Relaxed point defects in LiZnGeVN4 (I-4)

Each is one defect in a periodic cell, named by the atoms that it adds and removes. Nearby atoms may have rearranged, and its site needn't be the most stable one. Unless it was free, the lattice is the bulk crystal's, which may come from another functional.

One N vacancy (Ge10Li10N39V10Zn10, charge +3), loosely relaxed in r2SCAN+rVV10:
79
Lattice="-4.5462 0 8.5439 -9.0924 4.5462 0 -6.8193 -6.8193 -4.2719" pbc="T T T"
N -12.619 -3.388 -3.262
Zn -11.347 0.003 -2.156
Zn -11.288 -4.583 -2.129
Ge -9.108 -2.218 -2.134
Zn -7.084 -4.358 -1.874
Ge -13.386 -2.601 -1.842
N -7.931 -5.88 -1.072
N -14.82 -3.318 -1.056
N -5.699 -3.263 -1.081
N -3.386 -1.323 -1.083
N -10.263 1.294 -1.07
N -10.256 -3.215 -1.044
N -12.478 -1.262 -1.029
N -7.908 -1.288 -1.045
Li -9.12 -4.544 0.018
V -15.907 -2.273 0.007
V -11.313 -2.244 0.043
V -6.804 -2.245 0.004
Li -13.651 0.01 0.003
Li -9.079 0.026 0.001
Li -4.544 0.001 -0.023
V -11.388 2.242 -0.018
V -6.828 2.284 -0.022
N -10.385 -5.702 1.021
N -7.789 -3.373 1.027
N -14.954 -1.175 1.046
N -5.841 -1.161 1.049
N -12.344 1.15 1.047
N -7.762 1.195 1.04
N -3.219 1.161 1.028
N -10.419 3.345 1.046
N -12.309 -3.356 1.056
N -10.364 -1.153 1.085
Ge -11.35 -4.558 2.103
Zn -18.204 -2.276 2.077
Zn -4.54 -2.275 2.135
Zn -9.049 -2.247 2.141
Ge -15.882 0.036 2.111
Ge -6.804 0.013 2.133
Ge -2.291 -0.034 2.117
Zn -9.119 2.24 2.099
Zn -13.63 -2.264 2.151
Ge -11.37 0.014 2.156
N -12.462 -5.509 3.246
N -14.72 -3.582 3.213
N -12.54 -0.966 3.216
N -7.968 -0.956 3.221
N -3.449 -0.975 3.217
N -17.113 -0.912 3.187
N -14.754 0.988 3.222
N -10.193 0.98 3.225
N -5.644 1.001 3.205
N -10.178 -3.596 3.25
V -9.104 -4.575 4.241
Li -15.863 -2.244 4.242
V -13.621 -4.537 4.272
Li -6.805 -2.253 4.265
Li -11.379 -2.248 4.269
V -13.635 0.012 4.263
V -9.085 0.011 4.267
V -4.55 0.001 4.258
Li -11.364 2.278 4.268
Li -6.799 2.193 4.359
N -8.197 -3.519 5.302
N -12.689 -3.401 5.328
N -14.621 -1.087 5.313
N -10.075 -1.097 5.299
N -5.517 -1.088 5.324
N -12.662 1.11 5.312
N -8.124 1.102 5.349
N -10.043 3.462 5.33
Ge -9.121 -2.246 6.381
Zn -11.363 0.014 6.394
Zn -6.819 0.003 6.416
Ge -13.646 2.266 6.382
Ge -9.087 2.273 6.417
N -10.27 1.318 7.493
N -12.472 3.263 7.467
Li -4.748 -0.208 8.381

One N vacancy (Ge10Li10N39V10Zn10, charge -1), loosely relaxed in r2SCAN+rVV10:
79
Lattice="-4.5462 0 8.5439 -9.0924 4.5462 0 -6.8193 -6.8193 -4.2719" pbc="T T T"
N -12.661 -3.47 -3.239
Ge -13.639 -2.099 -2.3
Zn -6.79 -4.531 -2.193
Zn -11.377 -4.536 -2.123
Ge -9.095 -2.279 -2.133
Zn -11.33 -0.012 -2.112
N -7.899 -5.82 -1.106
N -10.249 -3.254 -1.051
N -14.775 -3.141 -1.148
N -7.926 -1.31 -1.054
N -3.388 -1.301 -1.055
N -5.721 -3.27 -1.047
N -12.445 -1.294 -1.036
N -10.248 1.309 -1.046
Li -13.641 -4.492 -0.054
Li -9.083 -4.547 -0.007
V -11.37 -2.288 0.006
V -6.831 -2.286 0.021
V -15.884 -2.249 -0.04
Li -0.082 -0.069 -0.034
Li -13.632 -0.01 0.007
Li -9.091 -0.014 0.015
Li -4.557 0.004 -0.002
V -11.374 2.266 -0.001
V -6.807 2.261 0.004
N -10.392 -5.711 1.05
N -3.256 1.171 1.05
N -12.338 -3.392 1.066
N -7.799 -3.386 1.071
N -14.939 -1.156 1.055
N -10.389 -1.191 1.078
N -5.851 -1.174 1.061
N -12.336 1.163 1.061
N -7.787 1.154 1.064
N -10.405 3.376 1.051
Zn -18.169 -2.282 2.122
Zn -13.633 -2.264 2.132
Zn -4.551 -2.281 2.147
Ge -11.355 -0.006 2.136
Ge -6.823 -0.009 2.146
Ge -2.275 0.009 2.128
Zn -9.065 2.297 2.135
Ge -11.36 -4.552 2.153
Zn -9.103 -2.306 2.181
Ge -15.936 -0.024 2.163
N -12.528 -5.537 3.232
N -14.741 -3.574 3.208
N -17.113 -1.001 3.241
N -12.528 -0.967 3.223
N -7.98 -0.985 3.239
N -3.433 -0.967 3.216
N -14.755 0.969 3.231
N -10.181 0.981 3.209
N -5.651 0.968 3.226
N -10.198 -3.632 3.275
V -13.648 -4.549 4.265
Li -15.917 -2.283 4.276
Li -11.363 -2.277 4.27
Li -6.818 -2.285 4.291
V -13.636 0.004 4.275
V -9.088 0.003 4.27
V -4.54 0 4.275
Li -11.354 2.275 4.263
V -9.095 -4.589 4.383
N -12.679 -3.437 5.306
N -14.602 -1.111 5.32
N -10.068 -1.101 5.323
N -5.511 -1.105 5.329
N -12.66 1.115 5.329
N -8.106 1.12 5.305
N -10.038 3.448 5.288
N -8.141 -3.47 5.372
Ge -9.121 -2.267 6.422
Zn -11.373 0.001 6.417
Zn -6.829 0.002 6.399
Ge -13.622 2.282 6.419
Ge -9.091 2.281 6.388
N -10.25 1.303 7.469
N -12.469 3.276 7.507

One N vacancy (Ge10Li10N39V10Zn10, charge +2, atomic moments summing to 0.6 μB), relaxed in r2SCAN+rVV10:
79
Lattice="-4.5462 0 8.5439 -9.0924 4.5462 0 -6.8193 -6.8193 -4.2719" pbc="T T T"
N -12.627 -3.418 -3.254
Zn -11.339 -4.556 -2.122
Ge -13.529 -2.336 -2.078
Ge -9.109 -2.242 -2.13
Zn -11.327 0.003 -2.125
Zn -7.029 -4.385 -1.931
N -7.935 -5.858 -1.072
N -5.703 -3.259 -1.064
N -14.804 -3.228 -1.109
N -3.383 -1.318 -1.076
N -10.247 1.305 -1.053
N -10.258 -3.233 -1.046
N -12.463 -1.265 -1.033
N -7.915 -1.3 -1.043
Li -13.621 -4.554 0.006
Li -9.12 -4.543 0.019
V -15.905 -2.262 -0.011
V -11.348 -2.272 0.023
V -6.814 -2.257 0.013
Li -13.635 0.009 0.004
Li -9.084 0.006 0.013
Li -4.548 -0.001 -0.016
V -11.378 2.255 -0.009
V -6.815 2.276 -0.015
N -10.39 -5.711 1.039
N -7.794 -3.379 1.048
N -14.942 -1.168 1.042
N -7.768 1.182 1.047
N -3.242 1.17 1.042
N -12.316 -3.379 1.069
N -10.381 -1.183 1.077
N -5.847 -1.168 1.054
N -12.333 1.157 1.052
N -10.416 3.364 1.052
Ge -11.362 -4.571 2.129
Zn -18.188 -2.279 2.09
Zn -13.627 -2.269 2.142
Zn -4.538 -2.277 2.139
Ge -15.882 0.02 2.118
Ge -11.36 0.001 2.144
Ge -6.815 0.003 2.138
Ge -2.296 -0.016 2.122
Zn -9.099 2.263 2.113
Zn -9.082 -2.281 2.162
N -12.5 -5.528 3.247
N -14.727 -3.582 3.207
N -12.532 -0.968 3.219
N -7.977 -0.975 3.223
N -3.445 -0.975 3.22
N -17.09 -0.94 3.2
N -14.746 0.979 3.223
N -10.185 0.975 3.214
N -5.648 0.982 3.212
N -10.193 -3.642 3.29
V -9.071 -4.6 4.277
V -13.637 -4.546 4.272
Li -15.869 -2.263 4.252
Li -11.373 -2.263 4.273
Li -6.806 -2.269 4.272
V -13.628 0.008 4.269
V -9.084 0.004 4.265
V -4.55 -0.002 4.266
Li -11.36 2.273 4.262
N -8.173 -3.517 5.33
N -12.688 -3.412 5.32
N -14.611 -1.092 5.319
N -10.067 -1.103 5.308
N -5.516 -1.099 5.326
N -12.659 1.111 5.32
N -8.113 1.115 5.317
N -10.037 3.456 5.312
Ge -9.114 -2.258 6.392
Zn -11.363 0.005 6.403
Zn -6.824 0.004 6.405
Ge -13.634 2.273 6.396
Ge -9.084 2.271 6.402
N -10.26 1.311 7.482
N -12.462 3.263 7.483
Li -13.78 4.395 8.444

One V vacancy (Ge10Li10N40V9Zn10, charge -5), relaxed in r2SCAN+rVV10:
79
Lattice="-4.5462 0 8.5439 -9.0924 4.5462 0 -6.8193 -6.8193 -4.2719" pbc="T T T"
Li -15.888 -2.269 -4.219
N -12.628 -3.437 -3.28
N -14.549 -1.092 -3.204
Zn -11.365 -4.553 -2.177
Ge -9.097 -2.312 -2.152
Ge -13.695 -2.37 -2.069
Zn -11.362 -0.005 -2.141
Zn -6.815 -4.644 -2.036
N -8.052 -5.664 -1.056
N -14.681 -3.398 -1.053
N -10.275 -3.248 -1.051
N -5.709 -3.224 -1.067
N -12.445 -1.313 -1.075
N -7.944 -1.32 -1.056
N -3.383 -1.294 -1.051
N -10.255 1.308 -1.056
Li -9.08 -4.552 0.035
Li -13.659 -4.534 0.024
V -11.381 -2.278 -0.005
V -6.823 -2.284 0.002
Li -13.649 -0.015 -0.041
Li -9.094 0.007 0.004
Li -4.542 -0.004 -0.002
V -11.353 2.286 0.018
V -6.803 2.261 0
N -10.393 -1.166 1.05
N -7.799 1.14 1.04
N -3.269 1.154 0.993
N -10.401 -5.709 1.064
N -12.323 -3.386 1.069
N -7.778 -3.346 1.083
N -5.85 -1.17 1.053
N -14.77 -1.027 1.052
N -12.324 1.171 1.056
N -10.429 3.386 1.063
Zn -18.079 -2.281 2.029
Zn -13.753 -2.283 2.011
Zn -9.09 -2.272 2.148
Zn -4.551 -2.29 2.147
Ge -15.827 -0.065 2.056
Ge -11.389 -0.021 2.138
Ge -6.82 0.019 2.129
Ge -11.364 -4.552 2.151
Ge -2.206 0.099 2.219
Zn -9.083 2.367 2.253
N -12.509 -5.549 3.22
N -14.751 -3.612 3.18
N -10.206 -3.564 3.223
N -12.525 -0.968 3.25
N -7.969 -0.972 3.225
N -3.462 -0.961 3.19
N -17.076 -0.932 3.208
N -10.201 0.945 3.204
N -5.638 0.961 3.224
N -14.746 1 3.282
V -13.66 -4.558 4.24
Li -15.913 -2.279 4.207
Li -11.364 2.281 4.237
V -9.073 -4.548 4.274
Li -11.388 -2.285 4.271
Li -6.81 -2.266 4.279
V -13.651 -0.002 4.284
V -9.094 0.004 4.271
V -4.525 -0.005 4.271
N -12.682 -3.435 5.283
N -8.097 -3.413 5.328
N -14.625 -1.129 5.33
N -10.073 -1.118 5.316
N -5.51 -1.109 5.333
N -12.676 1.095 5.347
N -8.14 1.072 5.339
N -10.238 3.308 5.311
Ge -9.195 2.335 6.322
Ge -9.087 -2.266 6.404
Zn -11.364 0.012 6.424
Zn -6.821 0.006 6.415
Ge -13.607 2.289 6.425
N -10.254 1.253 7.527
N -12.484 3.258 7.529

One V vacancy (Ge10Li10N40V9Zn10, charge -4, atomic moments summing to 0.7 μB), loosely relaxed in r2SCAN+rVV10:
79
Lattice="-4.5462 0 8.5439 -9.0924 4.5462 0 -6.8193 -6.8193 -4.2719" pbc="T T T"
Li -15.897 -2.265 -4.225
N -12.652 -3.434 -3.271
N -14.565 -1.096 -3.194
Zn -11.365 -4.545 -2.175
Ge -13.712 -2.359 -2.06
Ge -9.092 -2.304 -2.143
Zn -11.37 -0.01 -2.133
Zn -6.824 -4.668 -1.992
N -14.695 -3.444 -1.069
N -5.709 -3.231 -1.059
N -12.459 -1.322 -1.067
N -7.935 -1.313 -1.055
N -3.388 -1.294 -1.056
N -10.256 1.308 -1.059
N -8.054 -5.724 -1.029
N -10.271 -3.247 -1.05
Li -9.078 -4.556 0.029
Li -13.637 -4.545 0.023
V -11.378 -2.278 -0.002
V -6.82 -2.284 0.004
Li -13.662 -0.027 -0.02
Li -9.096 0.007 -0.005
Li -4.546 0.001 -0.015
V -11.364 2.281 0.009
V -6.803 2.283 -0.03
N -10.394 -1.163 1.049
N -5.846 -1.162 1.046
N -14.805 -1.062 1.048
N -7.778 1.153 1.004
N -3.273 1.161 0.986
N -10.437 3.386 1.047
N -10.408 -5.705 1.057
N -12.322 -3.385 1.068
N -7.774 -3.349 1.082
N -12.329 1.167 1.053
Zn -13.73 -2.261 2.016
Zn -9.09 -2.277 2.143
Zn -4.559 -2.292 2.143
Zn -18.105 -2.225 2.062
Ge -15.824 -0.066 2.063
Ge -11.389 -0.019 2.136
Ge -6.817 0.026 2.116
Ge -11.364 -4.549 2.153
Ge -2.225 0.088 2.204
Zn -9.1 2.351 2.204
N -12.514 -5.544 3.221
N -14.735 -3.581 3.197
N -10.203 -3.567 3.227
N -7.971 -0.962 3.21
N -3.468 -0.966 3.192
N -17.074 -0.931 3.221
N -10.196 0.95 3.2
N -5.639 0.966 3.212
N -12.518 -0.961 3.261
N -14.742 0.995 3.283
Li -15.91 -2.264 4.233
Li -11.371 2.278 4.21
V -13.643 -4.553 4.257
V -9.081 -4.55 4.285
Li -11.384 -2.287 4.279
Li -6.817 -2.267 4.271
V -13.643 0.005 4.289
V -9.087 0.005 4.261
V -4.534 -0.003 4.263
N -12.675 -3.443 5.306
N -8.102 -3.419 5.329
N -14.617 -1.119 5.339
N -10.061 -1.112 5.31
N -5.516 -1.106 5.324
N -12.657 1.117 5.34
N -8.119 1.078 5.331
N -10.252 3.289 5.381
Ge -9.092 -2.273 6.405
Zn -11.364 0.003 6.411
Zn -6.813 -0.003 6.42
Ge -13.622 2.289 6.414
Ge -9.099 2.302 6.371
N -10.243 1.277 7.481
N -12.484 3.277 7.499

One Ge vacancy (Ge9Li10N40V10Zn10, charge -4), loosely relaxed in r2SCAN+rVV10:
79
Lattice="-4.5462 0 8.5439 -9.0924 4.5462 0 -6.8193 -6.8193 -4.2719" pbc="T T T"
N -12.67 -3.452 -3.219
N -14.655 -1.101 -3.161
Zn -11.373 -0.007 -2.169
Zn -11.364 -4.539 -2.13
Zn -6.82 -4.539 -2.083
Ge -13.68 -2.283 -2.136
Ge -9.103 -2.235 -2.133
N -14.824 -3.312 -1.112
N -10.256 -3.253 -1.054
N -5.693 -3.27 -1.054
N -12.477 -1.319 -1.054
N -7.915 -1.269 -1.109
N -3.386 -1.294 -1.056
N -7.951 -5.808 -1.047
N -10.255 1.31 -1.047
Li -13.665 -4.519 -0.005
V -15.91 -2.292 0.008
V -11.37 -2.281 -0.011
V -6.825 -2.266 0.016
Li -13.712 -0.011 0.033
Li -9.076 -0.024 -0.027
Li -4.547 -0.014 0.024
V -11.37 2.278 -0.009
V -6.817 2.264 0.01
Li -9.019 -4.534 0.053
N -7.855 -3.224 0.909
N -14.872 -1.332 0.887
N -10.392 -5.724 1.047
N -12.344 -3.39 1.034
N -10.392 -1.163 1.023
N -7.788 1.141 1.05
N -12.335 1.176 1.038
N -3.246 1.17 1.049
N -10.413 3.396 1.039
N -5.819 -1.124 1.088
Ge -11.352 -4.529 2.124
Zn -9.061 -2.319 2.135
Zn -4.591 -2.308 2.136
Zn -18.134 -2.246 2.145
Zn -13.675 -2.226 2.131
Ge -11.383 -0.024 2.113
Zn -9.109 2.263 2.11
Ge -6.805 -0.01 2.152
Ge -2.258 0.027 2.155
N -12.526 -5.514 3.207
N -14.734 -3.573 3.233
N -10.236 -3.548 3.197
N -12.5 -0.998 3.193
N -7.991 -0.965 3.238
N -3.438 -0.958 3.215
N -10.208 0.957 3.196
N -5.659 0.989 3.248
N -17.232 -1.045 3.375
N -14.594 1.046 3.373
Li -6.82 -2.349 4.227
Li -15.918 -2.201 4.234
V -9.097 -4.561 4.267
V -13.627 -4.541 4.275
Li -20.434 -2.253 4.283
Li -11.368 -2.271 4.258
V -13.636 0.011 4.259
V -9.098 0.003 4.274
V -4.541 -0.005 4.276
Li -11.374 2.263 4.28
N -12.684 -3.432 5.322
N -8.078 -3.424 5.334
N -14.653 -1.117 5.33
N -10.039 -1.107 5.322
N -5.511 -1.102 5.338
N -8.127 1.111 5.337
N -12.612 1.11 5.369
N -10.09 3.39 5.354
Ge -9.089 -2.316 6.408
Zn -11.35 -0.001 6.413
Zn -6.82 -0.002 6.41
Ge -13.613 2.255 6.393
Ge -9.102 2.284 6.428
N -10.233 1.288 7.529
N -12.474 3.234 7.512

One Ge vacancy (Ge9Li10N40V10Zn10, charge -3, atomic moments summing to 0.7 μB), loosely relaxed in r2SCAN+rVV10:
79
Lattice="-4.5462 0 8.5439 -9.0924 4.5462 0 -6.8193 -6.8193 -4.2719" pbc="T T T"
N -12.672 -3.442 -3.219
N -14.639 -1.096 -3.17
Zn -11.371 -0.005 -2.155
Zn -11.368 -4.541 -2.134
Zn -6.828 -4.54 -2.093
Ge -13.668 -2.277 -2.124
Ge -9.107 -2.254 -2.141
N -7.947 -5.812 -1.058
N -14.822 -3.297 -1.103
N -10.259 -3.255 -1.055
N -5.697 -3.267 -1.065
N -7.922 -1.283 -1.094
N -3.384 -1.294 -1.054
N -12.475 -1.311 -1.047
N -10.254 1.307 -1.042
Li -9.04 -4.556 0.041
Li -13.66 -4.523 -0.006
V -15.91 -2.281 0.009
V -11.368 -2.279 -0.008
V -6.814 -2.27 0.001
Li -13.704 -0.001 0.036
Li -9.077 -0.019 -0.019
Li -4.547 -0.012 0.021
V -11.368 2.278 -0.004
V -6.816 2.27 0.008
N -7.893 -3.228 0.893
N -14.874 -1.307 0.898
N -10.398 -5.727 1.05
N -12.342 -3.386 1.038
N -10.39 -1.162 1.025
N -7.784 1.147 1.049
N -12.333 1.176 1.043
N -3.248 1.17 1.048
N -10.409 3.394 1.041
N -5.827 -1.14 1.079
Ge -11.357 -4.533 2.125
Zn -18.145 -2.254 2.137
Zn -9.072 -2.303 2.143
Zn -4.582 -2.308 2.135
Zn -13.673 -2.226 2.128
Ge -11.379 -0.021 2.116
Ge -6.808 -0.009 2.146
Ge -2.264 0.021 2.149
Zn -9.104 2.265 2.115
N -12.527 -5.516 3.209
N -14.732 -3.572 3.228
N -10.227 -3.553 3.196
N -12.499 -0.996 3.196
N -7.989 -0.967 3.233
N -3.439 -0.966 3.214
N -10.205 0.958 3.201
N -5.657 0.983 3.241
N -17.23 -1.053 3.372
N -14.588 1.05 3.38
Li -6.823 -2.343 4.229
Li -15.905 -2.207 4.229
Li -11.345 -6.8 4.283
V -13.631 -4.544 4.272
V -9.099 -4.545 4.273
Li -11.366 -2.272 4.256
V -13.631 -0.004 4.269
V -9.095 0.003 4.273
V -4.543 -0.009 4.275
Li -11.371 2.259 4.282
N -12.679 -3.434 5.318
N -8.078 -3.426 5.336
N -14.651 -1.116 5.339
N -10.043 -1.108 5.325
N -5.511 -1.107 5.335
N -8.126 1.11 5.333
N -10.084 3.398 5.35
N -12.623 1.097 5.378
Ge -9.08 -2.305 6.404
Zn -11.342 -0.001 6.421
Zn -6.819 -0.002 6.408
Ge -13.622 2.257 6.403
Ge -9.099 2.284 6.423
N -10.235 1.293 7.524
N -12.474 3.238 7.509

One interstitial N atom (Ge10Li10N41V10Zn10, charge +1), loosely relaxed in r2SCAN+rVV10:
81
Lattice="-4.5462 0 8.5439 -9.0924 4.5462 0 -6.8193 -6.8193 -4.2719" pbc="T T T"
N -12.719 -3.431 -3.226
N -14.644 -1.122 -3.205
Zn -11.392 -0.061 -2.204
Zn -11.466 -4.478 -2.084
Zn -6.828 -4.534 -2.136
Ge -13.656 -2.261 -2.122
Ge -9.098 -2.281 -2.125
N -10.292 1.205 -1.161
N -3.392 -1.345 -1.118
N -7.931 -5.767 -0.984
N -5.713 -3.275 -1.047
N -14.777 -3.226 -0.987
N -10.26 -3.25 -1.03
N -12.476 -1.309 -1.048
N -7.916 -1.325 -1.047
V -11.422 2.141 -0.072
V -15.928 -2.274 0.031
V -11.37 -2.281 0.009
V -6.81 -2.299 0.005
Li -13.66 -0.034 0.005
Li -9.089 -0.015 -0.016
Li -4.53 -0.034 -0.012
V -6.819 2.233 0.008
Li -13.617 -4.549 0.063
Li -9.113 -4.49 0.103
N -9.896 2.906 0.914
N -10.373 -1.187 1.048
N -5.806 -1.208 1.05
N -1.791 -0.927 1.033
N -10.427 -5.736 1.089
N -12.335 -3.386 1.068
N -7.778 -3.373 1.084
N -14.953 -1.18 1.073
N -12.326 1.12 1.06
N -7.721 1.089 1.068
N -3.356 1.268 1.087
Zn -13.638 -2.276 2.141
Zn -4.531 -2.304 2.143
Ge -11.34 -0.047 2.14
Ge -11.399 -4.56 2.163
Zn -18.206 -2.306 2.16
Zn -9.097 -2.29 2.161
Ge -6.769 -0.077 2.155
Ge -15.918 -0.01 2.16
Ge -2.47 0.286 2.356
Zn -8.814 2.088 2.395
N -12.575 -5.555 3.241
N -14.754 -3.573 3.208
N -10.222 -3.59 3.228
N -17.094 -0.998 3.216
N -12.516 -0.995 3.213
N -7.978 -0.999 3.239
N -14.736 0.953 3.23
N -10.195 0.954 3.225
N -3.452 -0.979 3.261
N -5.671 0.96 3.255
Li -11.255 -6.736 4.171
V -9.117 -4.578 4.262
V -13.672 -4.534 4.277
Li -15.927 -2.292 4.265
Li -11.381 -2.293 4.269
Li -6.826 -2.314 4.282
V -13.629 -0.032 4.264
V -9.093 -0.043 4.286
V -4.586 -0.017 4.318
Li -11.356 2.26 4.269
N -12.687 -3.451 5.32
N -8.151 -3.477 5.286
N -14.603 -1.148 5.3
N -10.079 -1.136 5.316
N -5.531 -1.146 5.331
N -12.644 1.076 5.293
N -8.14 1.097 5.311
N -10.068 3.433 5.336
Ge -9.113 -2.318 6.383
Zn -11.365 -0.026 6.41
Zn -6.848 -0.03 6.395
Ge -13.645 2.202 6.383
Ge -9.097 2.256 6.412
N -10.262 1.286 7.487
N -12.512 3.185 7.502

One interstitial N atom (Ge10Li10N41V10Zn10, charge +3), loosely relaxed in r2SCAN+rVV10:
81
Lattice="-4.5462 0 8.5439 -9.0924 4.5462 0 -6.8193 -6.8193 -4.2719" pbc="T T T"
Li -6.844 -6.779 -4.24
N -12.675 -3.434 -3.196
N -14.624 -1.091 -3.221
Zn -11.528 -0.193 -2.291
Ge -9.108 -2.325 -2.174
Zn -11.384 -4.53 -2.11
Zn -6.83 -4.533 -2.133
Ge -13.688 -2.262 -2.139
N -14.821 -3.237 -1.052
N -7.88 -1.373 -1.132
N -7.947 -5.79 -1.01
N -5.685 -3.282 -1.023
N -10.279 -3.218 -1.03
N -3.298 -1.382 -1.04
N -12.531 -1.31 -1.027
N -9.75 1.448 -0.675
V -6.698 2.424 -0.148
Li -9.118 -4.49 0.021
V -11.47 -2.341 0.023
V -6.806 -2.298 -0.022
V -15.907 -2.212 0.008
Li -9.22 -0.811 0.039
Li -13.643 -0.006 0.031
Li -4.538 0.037 -0.033
V -11.368 2.299 0.116
N -9.151 1.037 0.426
N -7.904 1.234 0.776
N -10.453 -5.691 1.013
N -5.868 -1.101 0.99
N -12.434 -3.446 1.056
N -7.799 -3.339 1.062
N -14.946 -1.138 1.079
N -12.319 1.165 1.083
N -3.3 1.198 1.062
N -10.57 -1.309 1.177
N -10.487 3.444 1.154
Zn -18.122 -2.138 2.021
Ge -11.431 -4.566 2.146
Zn -4.587 -2.225 2.141
Ge -6.849 -0.051 2.138
Ge -15.908 0.044 2.145
Zn -13.657 -2.265 2.154
Zn -9.144 -2.342 2.2
Ge -11.41 -0.03 2.21
Ge -2.347 0.11 2.206
Zn -9.343 2.433 2.445
N -12.563 -5.548 3.242
N -14.759 -3.565 3.213
N -10.252 -3.614 3.234
N -8.037 -0.982 3.167
N -17.069 -0.937 3.225
N -3.498 -0.929 3.248
N -14.739 1.01 3.227
N -5.748 0.991 3.171
N -12.591 -0.97 3.281
N -10.256 0.948 3.287
Li -15.891 -2.259 4.239
Li -6.867 2.261 4.244
V -13.667 -4.554 4.264
V -9.115 -4.544 4.264
Li -11.382 -2.285 4.293
Li -6.826 -2.264 4.285
V -13.666 0.032 4.304
V -9.103 -0.02 4.287
V -4.623 0.029 4.267
Li -11.407 2.299 4.286
N -12.678 -3.466 5.3
N -8.104 -3.436 5.329
N -12.639 1.119 5.339
N -8.113 1.08 5.306
N -10.051 3.459 5.274
N -14.62 -1.093 5.356
N -10.026 -1.135 5.353
N -5.523 -1.126 5.371
Ge -9.045 2.303 6.343
Ge -9.084 -2.318 6.435
Zn -11.354 -0.021 6.383
Zn -6.825 0 6.431
Ge -13.453 2.395 6.357
N -10.242 1.347 7.412
N -12.367 3.413 7.452

One interstitial N atom (Ge10Li10N41V10Zn10, charge -1), loosely relaxed in r2SCAN+rVV10:
81
Lattice="-4.5462 0 8.5439 -9.0924 4.5462 0 -6.8193 -6.8193 -4.2719" pbc="T T T"
N -14.266 -1.633 -3.454
N -6.084 -5.164 -3.391
N -12.522 -3.591 -3.174
Zn -11.254 -4.625 -2.076
Ge -9.142 -2.212 -2.131
Zn -11.401 0.015 -2.147
Ge -13.461 -2.456 -2.036
Zn -7.013 -4.369 -1.916
N -7.944 -1.26 -1.059
N -3.374 -1.297 -1.055
N -10.264 1.295 -1.061
N -7.949 -5.864 -1.001
N -14.775 -3.287 -1.019
N -10.227 -3.239 -1.017
N -5.702 -3.19 -0.996
N -12.436 -1.288 -1.005
V -15.884 -2.282 0.007
V -11.336 -2.266 0.032
V -6.827 -2.214 0.013
Li -13.638 0.007 -0.002
Li -9.09 0.031 0.008
Li -4.527 0.011 0.003
V -11.361 2.271 -0.009
V -6.795 2.272 0.005
Li -9.101 -4.548 0.054
N -12.349 -3.369 1.038
N -7.765 -3.351 1.032
N -14.933 -1.16 1.036
N -3.189 1.141 1.047
N -12.332 1.173 1.049
N -10.37 3.363 1.047
N -10.407 -5.728 1.053
N -10.376 -1.131 1.058
N -5.826 -1.129 1.067
N -7.776 1.176 1.059
Ge -11.362 -4.526 2.122
Zn -18.17 -2.279 2.149
Zn -13.649 -2.277 2.138
Zn -4.542 -2.262 2.132
Zn -9.062 -2.24 2.113
Ge -15.929 -0.003 2.13
Ge -11.367 0.008 2.139
Ge -2.24 -0.023 2.139
Zn -9.077 2.274 2.142
Ge -6.804 0.019 2.15
N -10.175 -3.516 3.112
N -12.565 -5.497 3.153
N -14.753 -3.578 3.221
N -17.076 -0.983 3.164
N -12.54 -0.973 3.206
N -7.975 -0.957 3.222
N -3.421 -0.98 3.217
N -14.747 0.985 3.198
N -10.199 0.98 3.222
N -5.64 0.966 3.253
V -13.659 -0.002 4.247
V -13.625 -4.537 4.267
V -9.146 -4.513 4.265
Li -15.955 -2.264 4.256
Li -11.365 -2.293 4.253
Li -6.833 -2.283 4.267
V -9.099 -0.004 4.27
V -4.534 -0.024 4.282
Li -6.815 2.235 4.323
Li -11.357 2.273 4.276
N -12.745 -3.367 5.32
N -8.155 -3.441 5.342
N -14.659 -1.074 5.312
N -10.075 -1.11 5.318
N -5.521 -1.134 5.313
N -12.667 1.084 5.286
N -8.134 1.09 5.325
N -10.046 3.428 5.318
Ge -9.104 -2.262 6.41
Zn -11.368 0.006 6.396
Zn -6.815 -0.011 6.389
Ge -13.634 2.242 6.385
Ge -9.092 2.266 6.411
N -12.457 3.199 7.441
N -10.257 1.284 7.486
Li -13.65 4.51 8.497
